Relaxed structures from a DFT study of P substituting for Cu at the (112)[1-10] symmetric tilt grain boundary in θ-CuAl2

They can include metastable forms and reference structures, such as a clean host or a free molecule. Learned potentials proposed many of the starting structures, and made any amorphous part.

A periodic cell (Al92Cu45P), relaxed in r2SCAN with the first 26 atoms held:
138
Lattice="8.4873 4.8752 0 0 9.7504 0 0 0 24.1337" pbc="T T T"
Cu 2.206 10.492 0.028
Al 5.259 6.214 0.235
Cu 5.397 8.657 0.212
Al 5.373 11.349 0.301
Al 1.018 3.475 0.866
Al 1.043 8.431 1.056
Cu 7.33 7.245 1.544
Cu 3.241 7.186 1.645
Cu 7.439 12.091 1.563
Cu 3.236 2.311 1.651
Al 3.938 4.649 1.85
Al 6.684 4.675 1.794
Al 3.839 9.618 1.832
Al 6.823 9.653 1.849
Cu 1.075 7.252 22.241
Cu 5.279 7.357 22.188
Al 4.603 9.841 22.171
Cu 5.276 12.266 22.185
Cu 1.073 2.346 22.286
Al 7.438 8.477 22.813
Al 7.352 13.242 23.09
Al 3.236 3.047 23.456
Al 3.141 7.976 23.458
Al 8.261 5.855 23.911
Al 8.46 10.733 23.936
Cu 2.489 5.522 24.067
Al 1.081 1.106 2.402
Al 1.128 5.875 2.385
Al 5.32 7.273 3.088
Al 5.342 12.105 3.076
Cu 7.447 6.016 3.737
Al 2.413 3.511 3.809
Cu 3.218 5.985 3.807
Al 2.433 8.387 3.815
Al 8.243 8.399 3.776
Cu 3.207 10.873 3.828
Cu 7.49 10.9 3.795
Al 8.249 13.299 3.759
Al 5.336 4.713 4.451
Al 5.339 9.591 4.454
Al 1.079 1.17 5.212
Al 1.105 6.042 5.215
Cu 7.454 4.788 5.827
Al 6.689 7.22 5.837
Al 6.683 12.108 5.847
Al 3.989 2.333 5.883
Cu 3.21 4.76 5.882
Al 3.985 7.211 5.88
Cu 3.215 9.65 5.888
Cu 7.457 9.662 5.862
Al 1.084 3.509 6.505
Al 1.085 8.396 6.492
Al 5.327 4.833 7.266
Al 5.335 9.718 7.282
Al 2.453 6.017 7.945
Al 8.212 6.026 7.935
Cu 7.453 8.398 7.913
Al 8.267 10.924 7.899
Cu 7.455 13.325 7.921
Cu 3.199 3.539 7.961
Cu 3.209 8.433 7.962
Al 2.41 10.888 7.964
Al 5.32 7.154 8.617
Al 5.344 12.079 8.617
Al 1.066 3.503 9.289
Al 1.073 8.636 9.255
Al 6.729 9.742 9.791
Al 6.604 4.806 9.876
Al 3.855 4.774 10.005
Al 3.93 9.652 10.003
Cu 3.211 2.299 10.097
Cu 7.384 7.232 10.147
Cu 3.167 7.265 10.109
Cu 7.464 12.096 10.1
Al 1.061 5.968 10.509
Al 1.143 1.328 11.092
Al 5.283 11.541 11.334
Al 5.33 6.607 11.464
Al 0.272 8.634 11.764
Al 8.483 8.695 11.821
Cu 5.957 9.058 11.977
Cu 3.008 5.901 12.152
Al 3.065 3.292 12.32
Al 3.26 8.37 12.348
P 6.502 4.489 12.408
Al 7.557 11.137 12.75
Al 7.382 6.411 13.478
Cu 1.065 2.56 13.628
Cu 5.3 12.506 13.59
Cu 1.169 7.451 13.66
Al 1.545 5.023 13.834
Cu 5.219 7.565 13.797
Al 1.816 9.99 13.832
Al 4.572 10.094 13.884
Al 4.408 5.176 14.017
Al 7.341 8.961 14.48
Al 7.472 13.419 14.573
Al 3.165 2.588 15.096
Al 3.173 7.44 15.255
Cu 0.999 3.758 15.848
Cu 1.074 8.661 15.839
Al 0.26 1.36 15.881
Cu 5.286 3.8 15.872
Al 0.268 6.253 15.878
Al 6.042 6.306 15.93
Cu 5.256 8.752 15.916
Al 6.079 11.184 15.908
Al 3.136 5.065 16.543
Al 3.15 10.014 16.552
Al 7.382 8.596 17.299
Al 7.393 13.454 17.337
Al 1.804 2.521 17.941
Cu 1.033 4.959 17.931
Cu 1.016 9.833 17.931
Cu 5.262 4.987 17.965
Al 1.794 7.404 17.958
Al 4.5 7.445 17.992
Cu 5.27 9.881 18.006
Al 4.497 12.307 17.962
Al 7.387 6.246 18.601
Al 7.399 11.106 18.616
Al 3.149 4.871 19.378
Al 3.135 9.757 19.374
Cu 1.012 1.269 20.019
Al 0.212 3.643 19.987
Cu 1.018 6.135 20.02
Al 0.22 8.523 20.01
Al 6.04 3.708 20.059
Cu 5.264 6.174 20.057
Al 6.038 8.593 20.077
Cu 5.262 11.044 20.081
Al 3.13 2.526 20.697
Al 3.135 7.412 20.69
Al 7.387 5.941 21.379
Al 7.401 10.93 21.404
Al 1.73 4.755 21.914
Al 1.762 9.664 21.922
Al 4.543 4.933 22.08

A periodic cell (Al92Cu45P), relaxed in r2SCAN with the first 26 atoms held:
138
Lattice="8.4873 4.8752 0 0 9.7504 0 0 0 24.1337" pbc="T T T"
Cu 2.206 10.492 0.028
Al 5.259 6.214 0.235
Cu 5.397 8.657 0.212
Al 5.373 11.349 0.301
Al 1.018 3.475 0.866
Al 1.043 8.431 1.056
Cu 7.33 7.245 1.544
Cu 3.241 7.186 1.645
Cu 7.439 12.091 1.563
Cu 3.236 2.311 1.651
Al 3.938 4.649 1.85
Al 6.684 4.675 1.794
Al 3.839 9.618 1.832
Al 6.823 9.653 1.849
Cu 1.075 7.252 22.241
Cu 5.279 7.357 22.188
Al 4.603 9.841 22.171
Cu 5.276 12.266 22.185
Cu 1.073 2.346 22.286
Al 7.438 8.477 22.813
Al 7.352 13.242 23.09
Al 3.236 3.047 23.456
Al 3.141 7.976 23.458
Al 8.261 5.855 23.911
Al 8.46 10.733 23.936
Cu 2.489 5.522 24.067
Al 1.095 1.104 2.401
Al 1.135 5.873 2.395
Al 5.326 7.282 3.084
Al 5.354 12.105 3.074
Cu 7.462 6.028 3.73
Al 8.272 13.295 3.745
Al 2.429 3.522 3.824
Cu 3.233 5.995 3.815
Al 2.455 8.402 3.827
Al 8.258 8.41 3.79
Cu 3.238 10.883 3.834
Cu 7.501 10.896 3.803
Al 5.354 4.718 4.424
Al 5.373 9.592 4.483
Al 1.117 1.202 5.186
Al 1.121 6.05 5.227
Cu 7.489 4.785 5.793
Al 4.026 2.374 5.886
Cu 3.243 4.793 5.899
Al 4.014 7.244 5.88
Al 6.72 7.243 5.869
Cu 3.257 9.686 5.907
Cu 7.497 9.653 5.904
Al 6.723 12.097 5.862
Al 1.143 8.405 6.493
Al 1.129 3.528 6.567
Al 5.396 4.868 7.214
Al 5.39 9.737 7.339
Al 8.376 5.991 7.775
Al 8.318 10.961 7.936
Cu 7.529 13.335 7.894
Cu 3.28 3.639 7.999
Al 2.482 6.081 7.991
Cu 3.228 8.493 7.989
Al 2.512 10.957 7.995
Cu 7.508 8.429 8.061
Al 5.282 7.191 8.541
Al 5.375 12.109 8.58
Al 1.133 8.686 9.332
Al 1.187 3.885 9.379
Al 6.58 4.845 9.731
P 7.628 7.027 9.937
Al 6.763 9.972 9.9
Al 4.007 9.755 10.035
Cu 3.206 2.428 10.109
Cu 3.24 7.303 10.131
Al 3.896 4.865 10.154
Cu 7.473 12.321 10.179
Al 1.017 6.186 10.929
Al 1.312 1.381 11.177
Al 5.441 6.851 11.353
Al 5.271 11.809 11.362
Al 8.22 8.696 11.835
Al 0.09 8.877 11.851
Cu 5.774 9.353 12.015
Cu 6.14 4.391 12.09
Cu 3.111 6.06 12.312
Al 3.152 8.516 12.286
Al 3.104 3.381 12.376
Al 7.384 11.193 12.991
Al 7.335 6.235 13.345
Cu 0.973 2.592 13.557
Cu 1.078 7.475 13.593
Cu 5.183 7.553 13.697
Cu 5.203 12.429 13.719
Al 1.463 5.04 13.758
Al 1.719 10.006 13.887
Al 4.54 5.112 14.004
Al 4.435 10.082 13.979
Al 7.289 8.85 14.488
Al 7.35 13.53 14.495
Al 3.085 2.571 15.129
Al 3.113 7.394 15.138
Cu 0.974 3.771 15.816
Al 0.229 6.247 15.843
Cu 0.996 8.635 15.826
Al 0.205 1.368 15.858
Cu 5.228 3.784 15.928
Al 6.01 6.3 15.926
Cu 5.208 8.692 15.9
Al 6.036 11.158 15.911
Al 3.104 5.08 16.53
Al 3.101 9.96 16.541
Al 7.35 8.576 17.29
Al 7.362 13.446 17.3
Al 1.762 2.515 17.923
Cu 0.994 4.945 17.922
Al 1.756 7.386 17.926
Cu 0.988 9.824 17.918
Cu 5.235 4.98 17.984
Al 4.454 7.426 17.985
Cu 5.236 9.864 17.991
Al 4.455 12.292 17.983
Al 7.366 6.23 18.6
Al 7.369 11.095 18.605
Al 3.118 4.87 19.372
Al 3.112 9.747 19.367
Cu 0.994 1.257 20.013
Al 0.191 3.635 19.989
Cu 0.995 6.133 20.011
Al 0.205 8.518 20.002
Al 6.025 3.702 20.056
Cu 5.247 6.171 20.058
Al 6.017 8.585 20.067
Cu 5.245 11.035 20.076
Al 3.117 2.521 20.694
Al 3.125 7.407 20.688
Al 7.377 5.935 21.381
Al 7.391 10.924 21.404
Al 1.721 4.752 21.909
Al 1.755 9.662 21.921
Al 4.529 4.934 22.078

A periodic cell (Al92Cu45P), relaxed in r2SCAN with the first 26 atoms held:
138
Lattice="8.4873 4.8752 0 0 9.7504 0 0 0 24.1337" pbc="T T T"
Cu 2.206 10.492 0.028
Al 5.259 6.214 0.235
Cu 5.397 8.657 0.212
Al 5.373 11.349 0.301
Al 1.018 3.475 0.866
Al 1.043 8.431 1.056
Cu 7.33 7.245 1.544
Cu 3.241 7.186 1.645
Cu 7.439 12.091 1.563
Cu 3.236 2.311 1.651
Al 3.938 4.649 1.85
Al 6.684 4.675 1.794
Al 3.839 9.618 1.832
Al 6.823 9.653 1.849
Cu 1.075 7.252 22.241
Cu 5.279 7.357 22.188
Al 4.603 9.841 22.171
Cu 5.276 12.266 22.185
Cu 1.073 2.346 22.286
Al 7.438 8.477 22.813
Al 7.352 13.242 23.09
Al 3.236 3.047 23.456
Al 3.141 7.976 23.458
Al 8.261 5.855 23.911
Al 8.46 10.733 23.936
Cu 2.489 5.522 24.067
Al 1.083 1.104 2.402
Al 1.127 5.877 2.389
Al 5.321 7.267 3.09
Al 5.345 12.105 3.075
Cu 7.452 6.01 3.742
Al 2.418 3.507 3.815
Cu 3.223 5.978 3.814
Al 2.437 8.377 3.817
Al 8.246 8.399 3.776
Cu 3.213 10.865 3.831
Cu 7.492 10.901 3.796
Al 8.254 13.299 3.762
Al 5.347 4.706 4.456
Al 5.349 9.587 4.455
Al 1.093 1.165 5.211
Al 1.113 6.038 5.218
Cu 7.471 4.786 5.839
Al 6.703 7.221 5.849
Al 4.001 2.319 5.877
Cu 3.227 4.75 5.896
Al 3.994 7.191 5.891
Cu 3.231 9.631 5.89
Cu 7.464 9.655 5.852
Al 6.697 12.108 5.858
Al 1.094 3.509 6.511
Al 1.107 8.382 6.51
Al 5.365 4.823 7.273
Al 5.347 9.682 7.288
Al 8.279 6.062 7.904
Cu 7.481 8.431 7.928
Al 8.28 10.942 7.873
Cu 7.483 13.318 7.941
Cu 3.208 3.511 7.963
Al 2.469 5.976 7.99
Cu 3.239 8.394 7.973
Al 2.458 10.849 7.968
Al 5.351 7.143 8.643
Al 5.363 12.03 8.586
Al 1.088 3.558 9.316
Al 1.111 8.639 9.283
Al 6.73 9.825 9.791
Al 4.122 4.6 9.923
Al 6.832 4.92 9.884
Cu 3.215 2.227 10.074
Cu 3.191 7.189 10.129
Al 3.917 9.595 10.053
Cu 7.4 7.322 10.17
Cu 7.412 12.229 10.235
Al 0.965 6.002 10.505
Al 1.097 1.368 11.033
Al 5.269 11.557 11.381
Al 5.343 6.519 11.465
Al 0.345 8.713 11.827
Cu 5.771 9.011 11.843
P 3.029 5.532 11.892
Al 8.38 8.779 11.883
Cu 6.388 4.132 12.141
Al 3.074 3.03 12.361
Al 3.201 8.151 12.463
Al 7.52 11.249 12.919
Al 7.457 6.25 13.183
Cu 1.03 2.653 13.658
Cu 5.219 12.401 13.705
Al 1.604 5.139 13.846
Al 4.63 5.129 13.849
Cu 1.088 7.55 13.793
Cu 5.314 7.538 13.774
Al 1.825 10.044 13.835
Al 4.536 10.037 13.848
Al 7.354 8.873 14.475
Al 7.393 13.598 14.514
Al 3.131 2.598 15.167
Al 3.181 7.442 15.192
Al 0.262 1.406 15.853
Cu 0.995 3.813 15.854
Cu 5.261 3.821 15.885
Al 0.212 6.305 15.886
Al 6.064 6.307 15.896
Cu 1.035 8.722 15.875
Cu 5.261 8.737 15.896
Al 6.029 11.179 15.869
Al 3.133 5.093 16.502
Al 3.142 10.001 16.541
Al 7.38 8.603 17.3
Al 7.376 13.48 17.311
Al 1.787 2.549 17.946
Cu 1.023 4.99 17.928
Al 1.778 7.427 17.948
Cu 1.01 9.866 17.944
Cu 5.25 5.006 17.957
Al 4.493 7.448 17.959
Cu 5.263 9.887 17.986
Al 4.49 12.316 17.967
Al 7.378 6.259 18.598
Al 7.389 11.128 18.599
Al 3.135 4.88 19.366
Al 3.134 9.77 19.368
Cu 1.007 1.28 20.025
Al 0.198 3.657 19.984
Al 6.036 3.716 20.05
Cu 1.009 6.151 20.017
Cu 5.254 6.183 20.048
Al 0.214 8.537 20.013
Al 6.027 8.597 20.068
Cu 5.26 11.049 20.072
Al 3.131 2.537 20.699
Al 3.133 7.423 20.689
Al 7.378 5.943 21.378
Al 7.398 10.927 21.402
Al 1.725 4.757 21.91
Al 1.764 9.668 21.922
Al 4.536 4.934 22.074

A periodic cell (Al92Cu45P), relaxed in r2SCAN with the first 26 atoms held:
138
Lattice="8.4873 4.8752 0 0 9.7504 0 0 0 24.1337" pbc="T T T"
Cu 2.206 10.492 0.028
Al 5.259 6.214 0.235
Cu 5.397 8.657 0.212
Al 5.373 11.349 0.301
Al 1.018 3.475 0.866
Al 1.043 8.431 1.056
Cu 7.33 7.245 1.544
Cu 3.241 7.186 1.645
Cu 7.439 12.091 1.563
Cu 3.236 2.311 1.651
Al 3.938 4.649 1.85
Al 6.684 4.675 1.794
Al 3.839 9.618 1.832
Al 6.823 9.653 1.849
Cu 1.075 7.252 22.241
Cu 5.279 7.357 22.188
Al 4.603 9.841 22.171
Cu 5.276 12.266 22.185
Cu 1.073 2.346 22.286
Al 7.438 8.477 22.813
Al 7.352 13.242 23.09
Al 3.236 3.047 23.456
Al 3.141 7.976 23.458
Al 8.261 5.855 23.911
Al 8.46 10.733 23.936
Cu 2.489 5.522 24.067
Al 1.086 1.103 2.406
Al 1.128 5.875 2.391
Al 5.323 7.275 3.093
Al 5.346 12.107 3.073
Cu 7.454 6.015 3.743
Al 2.416 3.514 3.822
Cu 3.224 5.985 3.813
Al 2.438 8.388 3.822
Al 8.249 8.403 3.781
Cu 3.216 10.875 3.832
Cu 7.492 10.905 3.8
Al 8.257 13.303 3.767
Al 5.35 4.711 4.448
Al 5.348 9.594 4.467
Al 1.091 1.181 5.216
Al 1.113 6.049 5.227
Cu 7.468 4.797 5.844
Al 3.998 2.341 5.889
Cu 3.235 4.77 5.894
Al 3.993 7.215 5.89
Al 6.707 7.232 5.859
Cu 3.227 9.652 5.899
Cu 7.466 9.662 5.863
Al 6.7 12.109 5.858
Al 1.101 3.528 6.528
Al 1.1 8.397 6.52
Al 5.354 4.851 7.277
Al 5.351 9.721 7.304
Al 8.254 6.051 7.925
Cu 7.476 8.459 7.948
Al 2.411 10.926 7.94
Al 8.295 10.948 7.906
Cu 7.476 13.306 7.93
Cu 3.223 3.571 7.98
Al 2.461 6.015 7.975
Cu 3.226 8.437 7.975
Al 5.362 7.184 8.613
Al 5.349 12.064 8.608
Al 1.092 3.68 9.344
Al 1.094 8.605 9.316
Al 6.688 4.886 9.816
Al 6.801 9.803 9.869
Al 3.849 9.726 9.97
Cu 3.199 2.365 10.106
Al 3.897 4.772 10.084
Cu 3.184 7.208 10.078
Cu 7.516 7.225 10.104
Cu 7.417 12.206 10.21
Al 1.024 6.084 10.785
Al 1.184 1.333 11.007
Al 5.363 6.726 11.321
Al 5.246 11.768 11.384
Al 0.137 8.783 11.835
P 5.46 9.296 11.832
Al 8.353 8.742 11.891
Cu 6.21 4.253 12.111
Al 2.976 8.477 12.224
Cu 3.107 6.036 12.263
Al 3.064 3.343 12.366
Al 7.452 6.279 13.04
Al 7.439 11.198 13.037
Cu 5.249 7.558 13.646
Cu 1.03 2.63 13.657
Cu 1.083 7.486 13.655
Cu 5.221 12.411 13.739
Al 1.562 5.074 13.834
Al 4.587 5.105 13.935
Al 1.691 10.041 13.851
Al 4.374 10.106 13.937
Al 7.382 8.813 14.512
Al 7.37 13.638 14.481
Al 3.149 7.426 15.104
Al 3.121 2.596 15.167
Cu 1.019 8.678 15.824
Cu 5.24 8.703 15.827
Al 6.06 11.158 15.846
Al 0.211 1.397 15.856
Cu 1.011 3.799 15.862
Cu 5.255 3.809 15.909
Al 0.232 6.283 15.867
Al 6.03 6.298 15.9
Al 3.13 5.124 16.533
Al 3.122 9.978 16.532
Al 7.366 8.592 17.291
Al 7.381 13.468 17.294
Al 1.781 2.532 17.941
Cu 1.01 4.972 17.939
Al 1.775 7.411 17.933
Cu 1.009 9.852 17.916
Cu 5.256 9.87 17.948
Cu 5.248 4.99 17.976
Al 4.483 7.433 17.951
Al 4.486 12.3 17.971
Al 7.375 6.248 18.594
Al 7.38 11.116 18.596
Al 3.131 4.881 19.375
Al 3.131 9.757 19.352
Cu 1.004 1.267 20.016
Al 0.195 3.648 19.991
Cu 1.007 6.15 20.016
Al 0.216 8.534 19.993
Al 6.036 3.709 20.052
Cu 5.252 6.179 20.055
Al 6.018 8.587 20.054
Cu 5.257 11.033 20.063
Al 3.129 2.523 20.691
Al 3.133 7.42 20.685
Al 7.381 5.948 21.375
Al 7.393 10.924 21.399
Al 1.723 4.756 21.909
Al 1.756 9.666 21.923
Al 4.537 4.933 22.076

A periodic cell (Al92Cu45P), relaxed in r2SCAN with the first 26 atoms held:
138
Lattice="8.4873 4.8752 0 0 9.7504 0 0 0 24.1337" pbc="T T T"
Cu 2.206 10.492 0.028
Al 5.259 6.214 0.235
Cu 5.397 8.657 0.212
Al 5.373 11.349 0.301
Al 1.018 3.475 0.866
Al 1.043 8.431 1.056
Cu 7.33 7.245 1.544
Cu 3.241 7.186 1.645
Cu 7.439 12.091 1.563
Cu 3.236 2.311 1.651
Al 3.938 4.649 1.85
Al 6.684 4.675 1.794
Al 3.839 9.618 1.832
Al 6.823 9.653 1.849
Cu 1.075 7.252 22.241
Cu 5.279 7.357 22.188
Al 4.603 9.841 22.171
Cu 5.276 12.266 22.185
Cu 1.073 2.346 22.286
Al 7.438 8.477 22.813
Al 7.352 13.242 23.09
Al 3.236 3.047 23.456
Al 3.141 7.976 23.458
Al 8.261 5.855 23.911
Al 8.46 10.733 23.936
Cu 2.489 5.522 24.067
Al 1.096 1.102 2.405
Al 1.131 5.875 2.392
Al 5.322 7.278 3.082
Al 5.347 12.127 3.07
Cu 7.457 6.035 3.732
Al 2.428 3.526 3.84
Cu 3.23 5.983 3.813
Al 2.439 8.387 3.814
Al 8.261 8.422 3.767
Cu 3.229 10.891 3.837
Cu 7.492 10.931 3.793
Al 8.26 13.328 3.76
Al 5.354 9.605 4.444
Al 5.341 4.726 4.466
Al 1.097 1.219 5.197
Al 1.127 6.067 5.218
Cu 7.476 4.847 5.826
Al 6.692 7.279 5.824
Cu 7.47 9.708 5.838
Al 6.682 12.171 5.832
Al 3.991 2.363 5.945
Cu 3.225 4.771 5.935
Al 3.996 7.205 5.892
Cu 3.24 9.645 5.872
Al 1.106 8.43 6.502
Al 1.121 3.535 6.564
Al 5.338 4.864 7.308
Al 5.333 9.762 7.285
Al 8.295 6.162 7.879
Cu 7.445 8.531 7.901
Al 2.431 10.853 7.901
Al 8.294 11.051 7.856
Cu 7.531 13.436 7.918
Al 2.47 6.032 7.993
Cu 3.21 8.457 7.974
Cu 3.202 3.512 8.174
Al 5.47 12.128 8.513
Al 5.357 7.215 8.571
Al 0.986 4.074 9.314
Al 1.096 8.742 9.384
Al 6.816 5.059 9.845
Al 6.806 9.933 9.837
Al 4.046 4.899 10.024
Al 4.125 9.53 10.018
Cu 3.152 7.27 10.115
Cu 7.501 7.448 10.086
Cu 7.404 12.338 10.132
P 3.145 2.029 10.206
Al 1.002 6.324 11.06
Al 0.961 1.386 11.166
Al 5.397 6.89 11.327
Al 5.355 11.615 11.397
Al 0.007 3.94 11.863
Cu 5.806 4.335 11.931
Al 8.384 13.671 11.94
Cu 6.004 9.227 12.039
Cu 3.236 5.885 12.198
Al 3.15 8.369 12.319
Al 3.179 3.329 12.371
Al 7.331 6.178 13.244
Al 7.397 11.077 13.233
Cu 1.029 2.553 13.583
Cu 1.061 7.436 13.613
Cu 5.186 7.474 13.706
Cu 5.223 12.376 13.717
Al 1.722 9.956 13.831
Al 1.647 5.025 13.853
Al 4.483 10.01 13.929
Al 4.519 5.066 14.071
Al 7.331 8.675 14.492
Al 7.335 13.547 14.542
Al 3.115 2.521 15.143
Al 3.12 7.37 15.175
Al 0.237 1.325 15.838
Cu 0.998 3.721 15.836
Al 0.228 6.206 15.849
Cu 1.009 8.608 15.827
Cu 5.246 3.734 15.947
Al 6.052 6.254 15.933
Cu 5.224 8.644 15.897
Al 6.034 11.103 15.903
Al 3.116 9.919 16.533
Al 3.115 5.037 16.556
Al 7.362 8.546 17.293
Al 7.377 13.413 17.323
Al 1.77 2.484 17.926
Cu 1 4.922 17.924
Al 1.759 7.364 17.933
Cu 1.002 9.801 17.921
Cu 5.246 4.957 17.993
Al 4.47 7.395 17.983
Cu 5.243 9.829 17.987
Al 4.464 12.262 17.99
Al 7.377 6.209 18.597
Al 7.376 11.067 18.602
Al 3.127 4.856 19.381
Al 3.121 9.736 19.362
Cu 1 1.246 20.015
Al 0.2 3.621 19.991
Cu 1 6.119 20.012
Al 0.213 8.506 20.007
Al 6.035 3.688 20.062
Cu 5.256 6.16 20.064
Al 6.027 8.572 20.068
Cu 5.255 11.02 20.072
Al 3.125 2.504 20.696
Al 3.126 7.396 20.687
Al 7.384 5.938 21.382
Al 7.393 10.925 21.403
Al 1.724 4.748 21.91
Al 1.768 9.662 21.917
Al 4.534 4.929 22.081

A periodic cell (Al92Cu45P), relaxed in r2SCAN with the first 26 atoms held:
138
Lattice="8.4873 4.8752 0 0 9.7504 0 0 0 24.1337" pbc="T T T"
Cu 2.206 10.492 0.028
Al 5.259 6.214 0.235
Cu 5.397 8.657 0.212
Al 5.373 11.349 0.301
Al 1.018 3.475 0.866
Al 1.043 8.431 1.056
Cu 7.33 7.245 1.544
Cu 3.241 7.186 1.645
Cu 7.439 12.091 1.563
Cu 3.236 2.311 1.651
Al 3.938 4.649 1.85
Al 6.684 4.675 1.794
Al 3.839 9.618 1.832
Al 6.823 9.653 1.849
Cu 1.075 7.252 22.241
Cu 5.279 7.357 22.188
Al 4.603 9.841 22.171
Cu 5.276 12.266 22.185
Cu 1.073 2.346 22.286
Al 7.438 8.477 22.813
Al 7.352 13.242 23.09
Al 3.236 3.047 23.456
Al 3.141 7.976 23.458
Al 8.261 5.855 23.911
Al 8.46 10.733 23.936
Cu 2.489 5.522 24.067
Al 1.091 1.101 2.406
Al 1.139 5.876 2.384
Al 5.33 7.264 3.086
Al 5.349 12.116 3.071
Cu 7.463 6.004 3.746
Al 2.432 3.527 3.823
Cu 3.242 5.99 3.809
Al 2.443 8.391 3.823
Al 8.266 8.39 3.753
Cu 3.223 10.88 3.833
Cu 7.501 10.915 3.784
Al 8.264 13.304 3.771
Al 5.352 9.594 4.429
Al 5.37 4.711 4.471
Al 1.1 1.168 5.216
Al 1.134 6.072 5.192
Al 6.722 7.206 5.843
Cu 7.483 9.65 5.807
Al 4.01 2.37 5.869
Cu 3.254 4.803 5.903
Cu 7.498 4.77 5.877
Al 4.015 7.239 5.885
Cu 3.235 9.665 5.898
Al 6.709 12.116 5.863
Al 1.147 3.525 6.493
Al 1.127 8.392 6.577
Al 5.38 9.706 7.221
Al 5.395 4.844 7.318
Al 8.357 10.861 7.786
Al 8.324 6.065 7.905
Cu 7.541 8.443 7.876
Cu 3.221 3.631 7.995
Al 2.5 6.077 7.997
Cu 3.27 8.489 7.991
Al 2.486 10.958 7.975
Cu 7.515 13.295 8.042
Al 5.261 12.045 8.494
Al 5.38 7.208 8.558
Al 1.14 3.849 9.362
Al 1.201 8.87 9.41
Al 6.575 9.651 9.735
Al 6.796 5.057 9.896
P 7.465 11.903 9.91
Cu 3.258 2.429 10.119
Al 4.065 4.847 10.068
Cu 3.18 7.301 10.111
Cu 7.587 7.375 10.084
Al 3.914 9.779 10.113
Al 1.197 1.473 11.149
Al 1.117 6.316 11.118
Al 5.422 7.07 11.281
Al 5.403 11.836 11.342
Al 8.395 13.713 11.833
Al 8.39 8.888 11.862
Cu 5.89 4.566 12.099
Cu 5.904 9.432 12.092
Cu 3.363 5.978 12.24
Al 3.128 8.45 12.317
Al 3.152 3.377 12.362
Al 7.407 6.34 13.102
Al 7.355 11.144 13.307
Cu 1.023 2.672 13.607
Cu 1.002 7.506 13.563
Cu 5.177 7.535 13.688
Cu 5.227 12.442 13.72
Al 1.647 5.106 13.831
Al 1.634 10.028 13.779
Al 4.393 10.091 13.986
Al 4.482 5.103 14.137
Al 7.311 8.719 14.505
Al 7.311 13.715 14.486
Al 3.112 2.58 15.135
Al 3.091 7.423 15.136
Al 0.231 1.391 15.832
Cu 0.995 3.788 15.842
Al 0.229 6.264 15.845
Cu 0.984 8.669 15.792
Al 6.05 6.312 15.946
Cu 5.201 8.684 15.896
Al 6.029 11.149 15.914
Cu 5.255 3.778 15.965
Al 3.102 9.968 16.529
Al 3.108 5.099 16.564
Al 7.352 8.59 17.294
Al 7.378 13.45 17.307
Al 1.77 2.52 17.923
Cu 0.996 4.959 17.925
Al 1.752 7.41 17.922
Cu 0.993 9.84 17.909
Cu 5.242 4.99 18.003
Al 4.454 7.427 17.985
Cu 5.237 9.861 17.988
Al 4.459 12.295 18.002
Al 7.371 6.24 18.603
Al 7.369 11.101 18.608
Al 3.122 4.873 19.39
Al 3.114 9.752 19.359
Cu 0.999 1.264 20.014
Al 0.194 3.641 19.988
Cu 0.998 6.139 20.008
Al 0.209 8.527 19.998
Al 6.031 3.705 20.066
Cu 5.247 6.18 20.067
Al 6.021 8.589 20.066
Cu 5.25 11.034 20.076
Al 3.124 2.52 20.697
Al 3.121 7.415 20.689
Al 7.38 5.939 21.383
Al 7.393 10.922 21.404
Al 1.718 4.755 21.911
Al 1.758 9.663 21.92
Al 4.527 4.934 22.081
